Relaxed structures: amorphous Co66B28C6

A learned potential made each cell by melting and quenching, and DFT then relaxed it at 0 K.

A cell of the glass, with its volume free (28 B, 6 C and 66 Co atoms), relaxed in r2SCAN:
100
Lattice="9.6399 0 0 0 9.6399 0 0 0 9.6399" pbc="T T T"
B 4.408 0.858 0.001
B 1.224 1.007 0.019
Co 2.843 9.189 0.149
B 9.098 3.3 0.358
B 0.121 6.179 0.379
Co 6.59 7.445 0.378
Co 9.067 1.258 0.608
Co 6.985 2.329 0.696
Co 3.475 4.056 0.675
Co 4.233 6.674 0.739
B 4.765 8.85 0.722
Co 8.054 5.161 0.782
Co 1.645 7.212 0.966
B 5.156 3.115 1.117
B 3.712 2.04 1.2
Co 1.112 4.509 1.203
B 6.033 5.818 1.399
Co 8.88 7.686 1.361
B 2.795 5.681 1.661
Co 1.005 9.41 1.671
Co 1.784 2.073 1.923
Co 7.334 9.421 1.872
Co 5.418 1.07 1.969
Co 8.824 3.116 2.264
Co 6.515 3.966 2.348
Co 5.371 8.029 2.383
Co 3.418 0.179 2.639
B 7.215 1.967 2.821
Co 4.643 5.414 2.757
B 0.953 7.723 2.802
Co 9.634 5.887 2.901
Co 7.203 6.436 2.879
Co 3.05 7.404 2.892
Co 9.024 0.866 3.034
Co 4.104 2.88 3.061
B 0.679 3.936 3.124
Co 2.467 4.735 3.413
Co 8.825 8.135 3.872
B 2.682 1.483 4
B 6.736 8.203 4.025
Co 1.412 9.394 3.952
B 5.13 9.097 4.052
Co 0.804 2.224 4.181
Co 8.099 4.451 4.218
B 6.215 5.07 4.179
Co 6.912 0.551 4.271
Co 6.202 2.869 4.527
B 3.294 6.26 4.517
Co 5.139 6.964 4.499
Co 1.423 6.985 4.704
B 9.217 6.171 4.944
Co 4.511 1.126 5.049
Co 0.684 4.442 5.073
Co 4.511 4.655 5.095
Co 3.408 8.58 5.074
Co 2.921 2.988 5.279
Co 7.346 6.733 5.346
Co 9.258 0.434 5.508
B 7.733 8.754 5.522
B 2.568 4.975 5.59
C 1.231 8.709 5.697
C 5.801 5.776 5.88
Co 8.458 2.843 5.952
Co 1.977 0.906 6.132
C 0.545 2.141 6.054
B 4.867 2.858 6.171
Co 5.773 8.752 6.211
Co 9.408 7.69 6.388
Co 3.781 6.441 6.599
Co 6.603 1.47 6.663
Co 6.419 4.065 6.665
Co 8.612 5.208 6.696
Co 1.304 5.845 6.868
C 3.925 8.341 6.853
B 3.435 2.196 7.018
Co 1.488 3.379 7.173
Co 2.081 8.247 7.305
Co 7.913 9.212 7.5
Co 3.918 0.409 7.645
Co 3.811 4.131 7.568
Co 6.256 6.334 7.575
Co 0.09 1.469 7.843
C 6.562 8.117 8.12
B 1.886 0.405 8.153
Co 5.296 2.392 8.399
Co 7.898 3.173 8.355
B 7.545 5.134 8.424
B 4.456 5.882 8.522
B 0.853 7.016 8.474
Co 4.709 7.933 8.452
B 7.789 1.187 8.63
Co 8.455 6.973 8.57
Co 0.157 4.736 8.685
Co 2.465 5.778 8.896
Co 2.755 2.106 9.042
C 1.97 3.934 9.03
Co 0.352 8.881 8.992
Co 6.199 0.13 9.18
Co 5.796 4.633 9.427
B 8.108 9.082 9.617

A cell of the glass, with its volume free (28 B, 6 C and 66 Co atoms), relaxed in r2SCAN:
100
Lattice="9.6283 0 0 0 9.6283 0 0 0 9.6283" pbc="T T T"
Co 0.329 0.052 0.112
B 7.26 6.03 0.102
B 2.044 3.272 0.296
Co 9.056 3.212 0.463
Co 9.188 5.714 0.457
Co 4.748 1.342 0.671
Co 3.583 5.017 0.672
B 5.07 3.49 0.87
Co 7.749 1.008 1.008
Co 7.015 4.464 1.304
Co 5.691 6.575 1.332
Co 2.025 6.742 1.253
Co 4.163 8.478 1.344
Co 1.246 1.795 1.435
C 3.028 1.023 1.525
Co 1.224 4.25 1.804
Co 9.516 7.943 1.841
C 3.813 6.543 1.869
Co 3.335 2.931 1.956
B 9.458 0.402 2.051
B 5.953 0.483 2.072
B 7.91 2.795 2.112
Co 7.034 8.474 2.09
Co 1.938 9.156 2.096
B 8.861 4.444 2.246
B 0.372 5.984 2.268
Co 6.02 2.425 2.403
Co 5.042 4.623 2.722
Co 8.033 6.356 2.914
Co 4.018 0.672 3.036
Co 2.83 5.285 3.116
B 5.384 8.835 3.147
Co 9.536 2.66 3.271
Co 7.871 0.898 3.357
Co 4.444 7.082 3.527
B 8.299 8.32 3.61
Co 7.369 4.075 3.748
B 6.231 5.971 3.687
Co 1.123 7.059 3.746
B 1.769 3.567 3.752
Co 0.326 9.311 3.815
Co 1.91 1.466 4.065
Co 0.16 4.893 4.105
B 5.709 3.08 4.23
Co 3.668 3.023 4.392
C 2.791 6.688 4.537
Co 6.548 7.839 4.517
Co 2.636 8.719 4.535
Co 5.812 0.885 4.582
B 9.367 1.307 4.824
B 4.647 8.878 4.816
B 3.652 0.836 5.07
Co 5.066 5 5.118
Co 2.32 5.02 5.387
Co 7.581 5.825 5.377
Co 9.173 7.427 5.378
Co 7.668 2.292 5.515
B 8.566 4.072 5.542
Co 8.048 9.482 5.572
Co 0.68 2.913 5.688
Co 3.978 7.224 5.935
Co 1.06 0.233 6.017
Co 5.253 2.736 6.128
C 6.154 1.125 6.369
B 3.547 3.765 6.398
Co 1.632 7.269 6.429
B 7.413 7.705 6.494
Co 2.85 1.881 6.604
Co 0.274 5.201 6.647
B 9.159 1.382 6.708
Co 5.742 8.892 6.669
Co 6.907 4.245 6.957
Co 5.823 6.418 6.964
Co 3.209 9.167 7.032
B 1.895 3.885 7.15
B 4.97 4.426 7.205
Co 8.809 3.239 7.646
Co 3.338 5.48 7.563
Co 9.258 8.59 7.568
Co 7.405 0.996 7.679
Co 8.058 6.289 7.832
B 1.373 0.201 7.928
Co 4.926 1.234 7.949
B 0.31 6.708 8.109
Co 1.16 2.286 8.392
Co 3.695 3.187 8.67
Co 4.31 7.375 8.662
Co 1.795 7.951 8.779
B 8.856 1.575 8.916
B 7.734 4.477 8.947
Co 1.404 4.868 8.9
B 6.299 7.169 8.86
B 4.243 9.275 8.892
C 8.192 0.008 9.013
Co 5.596 5.025 8.987
C 2.689 6.313 9.121
Co 2.715 0.771 9.286
Co 6.578 2.73 9.251
Co 6.166 9.162 9.361
Co 8.16 7.865 9.623

A cell of the glass, with its volume free (28 B, 6 C and 66 Co atoms), relaxed in r2SCAN:
100
Lattice="9.6373 0 0 0 9.6373 0 0 0 9.6373" pbc="T T T"
Co 1.977 5.236 0.449
B 1.961 8.764 0.435
B 7.029 1.883 0.546
Co 5.905 7.12 0.494
Co 7.023 9.425 0.531
Co 1.729 1.077 0.562
B 5.122 8.997 0.573
C 4.773 4.405 0.796
Co 8.296 3.456 0.927
B 9.534 6.779 0.9
B 8.095 5.61 0.963
B 3.431 1.825 1.333
Co 9.496 8.808 1.29
B 0.117 2.078 1.476
Co 4.008 5.905 1.547
Co 5.384 1.283 1.733
Co 3.517 9.315 1.67
Co 6.289 5.133 1.788
Co 1.816 7.247 1.82
Co 1.747 3.235 1.994
Co 8.087 1.166 2.129
Co 0.207 5.312 2.194
C 7.747 8.96 2.175
B 1.597 9.267 2.152
Co 7.911 7.08 2.315
Co 4.145 3.574 2.369
C 5.499 6.682 2.458
Co 5.789 8.518 2.515
B 7.984 4.648 2.623
B 2.428 5.301 2.583
Co 6.712 2.951 2.877
Co 0.61 0.945 3.237
Co 3.163 1.439 3.269
Co 9.214 3.219 3.32
B 0.494 8.294 3.258
B 4.256 9.161 3.544
B 1.256 4.466 3.637
Co 4.008 7.036 3.632
C 5.025 2.69 3.71
Co 1.582 6.587 4.051
Co 2.323 8.82 4.072
Co 7.488 8.904 4.111
Co 5.549 0.955 4.196
Co 6.465 6.458 4.202
Co 7.935 1.495 4.496
Co 1.678 2.747 4.521
B 7.554 3.557 4.531
Co 3.139 4.783 4.487
Co 8.994 6.973 4.584
Co 5.541 4.319 4.654
B 3.717 0.393 4.986
B 0.153 1.664 5.167
Co 9.614 9.154 5.184
Co 3.949 2.466 5.296
B 4.445 6.084 5.405
Co 5.271 8.397 5.35
Co 0.89 4.959 5.604
B 8.597 2.911 5.836
B 6.643 0.416 5.87
C 7.623 6.551 5.853
Co 1.914 0.729 5.974
Co 6.399 2.536 6.137
B 2.42 3.628 6.139
Co 7.755 4.709 6.083
B 3.232 8.81 6.144
B 2.753 5.768 6.224
Co 1.579 7.516 6.35
Co 7.592 8.32 6.5
Co 5.993 6.116 6.673
Co 4.609 0.681 6.789
Co 8.466 1.036 6.81
Co 0.67 2.701 6.836
Co 4.288 4.215 6.817
Co 9.153 6.479 7.097
Co 3.972 7.262 7.06
B 9.446 4.461 7.264
B 6.235 4.072 7.464
Co 2.874 2.205 7.668
Co 0.081 8.937 7.721
B 4.966 2.512 7.767
Co 1.913 4.598 7.816
B 1.01 1.159 8.108
Co 8.078 3.197 8.06
B 2.551 6.43 8.071
Co 2.501 9.279 8.079
Co 6.561 1.28 8.226
Co 5.732 8.661 8.206
C 5.538 6.809 8.302
B 7.819 9.284 8.334
Co 4.309 5.438 8.83
Co 6.975 5.354 8.851
Co 1.106 7.335 9.021
Co 8.172 7.45 9.129
Co 4.289 0.949 9.223
Co 9.423 5.185 9.158
Co 8.904 1.204 9.298
Co 0.77 3.076 9.255
Co 5.849 3.279 9.434
Co 3.589 7.679 9.471
Co 3.324 3.301 9.631

A cell of the glass, with its volume free (28 B, 6 C and 66 Co atoms), relaxed in r2SCAN:
100
Lattice="9.6427 0 0 0 9.6427 0 0 0 9.6427" pbc="T T T"
B 0.691 1.655 0.033
B 1.009 4.758 0.091
Co 4.13 3.139 0.241
Co 8.752 5.278 0.577
Co 2.016 6.452 0.608
B 1.644 8.424 0.582
C 5.392 7.579 0.733
B 8.136 8.849 0.667
Co 8.43 1.26 0.838
Co 4.446 5.878 0.782
Co 3.743 8.436 0.78
B 5.253 1.708 0.997
Co 6.211 9.47 1.03
B 8.027 3.308 1.11
Co 9.488 7.513 1.209
Co 6.295 4.443 1.323
Co 7.092 7.068 1.289
Co 0.351 3.252 1.49
Co 0.609 0.232 1.719
Co 2.526 4.393 1.703
B 2.593 0.004 1.819
Co 2.29 2.021 1.782
C 8.597 6.199 2.261
Co 6.708 2.15 2.403
Co 4.376 0.79 2.477
B 3.051 6.187 2.488
Co 4.478 3.212 2.574
Co 1.879 7.847 2.572
Co 8.074 9.107 2.749
Co 5.296 7.993 2.756
Co 8.101 4.384 2.889
Co 0.72 5.702 2.88
B 6.207 0.196 3.139
C 2.697 3.219 3.188
Co 5.116 5.64 3.214
B 3.472 8.792 3.164
Co 8.895 1.914 3.292
B 6.111 3.87 3.38
C 0.012 0.104 3.528
Co 1.959 0.444 3.751
Co 7.737 6.766 3.883
B 5.513 1.892 4.104
Co 3.02 4.774 4.215
Co 1.198 2.948 4.293
Co 3.466 7.117 4.256
Co 0.215 7.941 4.301
B 6.69 8.548 4.29
B 6.722 5.145 4.424
Co 3.527 2.115 4.5
Co 4.682 9.517 4.692
Co 7.158 0.799 4.793
Co 7.081 3.212 4.957
Co 9.067 4.776 4.973
B 8.999 2.65 5.238
Co 0.058 0.648 5.335
Co 5.587 7.187 5.3
Co 1.393 5.933 5.417
Co 5.008 4.584 5.539
B 1.92 1.404 5.6
Co 2.207 8.603 5.588
B 8.998 6.655 5.671
Co 7.843 8.296 6.037
Co 5.218 2.058 6.2
Co 7.248 5.748 6.246
B 4.077 8.334 6.276
Co 2.926 3.202 6.422
Co 3.475 6.47 6.526
B 8.359 3.793 6.58
Co 0.737 3.609 6.653
Co 8.056 1.799 6.839
Co 5.775 9.368 6.767
Co 3.34 0.619 6.892
Co 0.433 7.825 6.896
B 5.369 5.976 7.08
B 9.04 9.63 7.174
B 6.524 7.421 7.27
Co 6.573 3.659 7.423
Co 1.085 1.354 7.468
C 6.363 1.609 7.694
Co 9.13 5.437 7.669
Co 4.169 4.568 7.898
Co 1.788 5.595 7.891
B 3.61 2.339 8.081
Co 2.432 8.026 8.203
Co 4.96 7.684 8.445
Co 7.374 0.026 8.481
B 8.953 1.263 8.505
C 3.858 9.177 8.538
Co 8.232 7.451 8.59
Co 4.912 0.998 8.746
Co 9.087 3.216 8.781
Co 6.508 5.896 8.785
Co 1.936 3.139 8.923
B 0.623 7.105 8.905
Co 0.188 9.219 9.049
B 5.609 4.165 9.153
B 7.422 4.218 9.221
Co 2.489 0.672 9.396
B 2.888 4.877 9.416
Co 6.655 2.383 9.473
